Relaxed structures: P63mc PbI2(0001) on Fd-3m Si(111)

3 cells of PbI2(0001) on 4 of Si(111), with [01-10] along [10-1]; the film is strained by −3.0% and −3.0% in the plane and +3.0% along its normal. The learned potential PET-MAD placed the film on the substrate, for up to three pairs of terminations. DFT then relaxed up to 6 Å on each side of the interface, with the rest of the substrate held and the rest of the film rigid, and the same atoms of each slab alone.

The interface (4 H, 24 I, 12 Pb and 64 Si atoms), relaxed in r2SCAN+rVV10:
104
Lattice="7.6806 0 0 -3.8403 6.6516 0 0 0 67.2" pbc="T T F"
H 0.012 0.006 7.178
H 3.852 0.006 7.178
H -1.909 3.332 7.178
H 1.932 3.332 7.178
Si 0.009 0.004 8.672
Si 3.849 0.004 8.672
Si -1.912 3.33 8.672
Si 1.929 3.33 8.672
Si 1.928 1.111 9.428
Si 5.768 1.111 9.428
Si 0.008 4.437 9.428
Si 3.848 4.437 9.428
Si 1.929 1.112 11.777
Si 5.77 1.112 11.777
Si 0.009 4.438 11.777
Si 3.85 4.438 11.777
Si 0.01 2.22 12.556
Si 3.85 2.22 12.556
Si -1.911 5.546 12.556
Si 1.93 5.546 12.556
Si 0 2.217 14.903
Si 3.84 2.217 14.903
Si -1.92 5.543 14.903
Si 1.92 5.543 14.903
Si 0 0 15.687
Si 3.84 0 15.687
Si -1.92 3.326 15.687
Si 1.92 3.326 15.687
Si 0 0 18.039
Si 3.84 0 18.039
Si -1.92 3.326 18.039
Si 1.92 3.326 18.039
Si 1.92 1.109 18.823
Si 5.76 1.109 18.823
Si 0 4.434 18.823
Si 3.84 4.434 18.823
Si 1.92 1.109 21.174
Si 5.76 1.109 21.174
Si 0 4.434 21.174
Si 3.84 4.434 21.174
Si 0 2.217 21.958
Si 3.84 2.217 21.958
Si -1.92 5.543 21.958
Si 1.92 5.543 21.958
Si 0 2.217 24.31
Si 3.84 2.217 24.31
Si -1.92 5.543 24.31
Si 1.92 5.543 24.31
Si 0 0 25.094
Si 3.84 0 25.094
Si -1.92 3.326 25.094
Si 1.92 3.326 25.094
Si 1.924 3.33 27.451
Si 5.763 3.32 27.451
Si -3.84 6.651 27.462
Si -0.004 6.651 27.451
Si 1.921 1.115 28.236
Si 5.754 1.105 28.238
Si 0 4.433 28.222
Si 3.848 4.43 28.238
Si 1.871 1.08 30.611
Si 5.815 1.067 30.612
Si 0.01 4.436 30.58
Si 3.841 4.497 30.612
Si 3.847 2.217 31.114
Si 0.001 2.248 31.348
Si -1.888 5.526 31.346
Si 1.898 5.524 31.381
I 3.844 2.21 33.915
I -3.834 6.646 34.25
I -0.002 4.425 34.313
Pb 6.4 2.2 36.184
Pb 2.57 4.429 36.179
Pb -1.284 6.648 36.184
I 1.21 2.218 38.15
I -2.518 4.486 38.15
I 1.316 6.573 38.151
I 3.844 2.2 41.526
I 0.004 4.417 41.526
I 3.844 6.634 41.526
Pb 1.282 2.202 43.479
Pb 5.123 4.42 43.479
Pb 1.282 6.637 43.479
I 6.405 2.201 45.438
I 2.565 4.418 45.438
I -1.276 6.635 45.438
I 3.842 2.201 48.801
I 0.001 4.418 48.801
I 3.842 6.635 48.801
Pb 6.403 2.2 50.759
Pb 2.563 4.418 50.759
Pb -1.278 6.635 50.759
I 1.28 2.2 52.716
I 5.12 4.417 52.716
I 1.28 6.634 52.716
I 3.84 2.193 56.075
I -0.001 4.41 56.075
I 3.84 6.627 56.075
Pb 1.283 2.2 58.025
Pb 5.123 4.417 58.025
Pb 1.283 6.635 58.025
I 6.404 2.197 59.981
I 2.564 4.415 59.981
I -1.276 6.632 59.981

The strained slab of P63mc PbI2(0001) alone (24 I and 12 Pb atoms), relaxed in r2SCAN+rVV10:
36
Lattice="7.6806 0 0 -3.8403 6.6516 0 0 0 40.32" pbc="T T F"
I 3.843 2.188 7.302
I 0.002 4.405 7.3
I 3.842 6.623 7.302
Pb 6.404 2.193 9.261
Pb 2.563 4.409 9.26
Pb -1.278 6.626 9.259
I 1.284 2.19 11.211
I 5.122 4.407 11.212
I 1.281 6.621 11.211
I 3.845 2.195 14.565
I 0.005 4.412 14.565
I 3.845 6.63 14.565
Pb 1.284 2.198 16.518
Pb 5.124 4.415 16.518
Pb 1.284 6.633 16.518
I 6.406 2.196 18.477
I 2.566 4.414 18.477
I -1.274 6.631 18.477
I 3.843 2.196 21.84
I 0.003 4.414 21.84
I 3.843 6.631 21.84
Pb 6.404 2.196 23.798
Pb 2.564 4.413 23.798
Pb -1.276 6.63 23.798
I 1.281 2.196 25.755
I 5.122 4.413 25.755
I 1.281 6.63 25.755
I 3.841 2.188 29.114
I 0.001 4.406 29.114
I 3.841 6.623 29.114
Pb 1.285 2.196 31.064
Pb 5.125 4.413 31.064
Pb 1.285 6.63 31.064
I 6.406 2.193 33.02
I 2.566 4.41 33.02
I -1.275 6.627 33.02
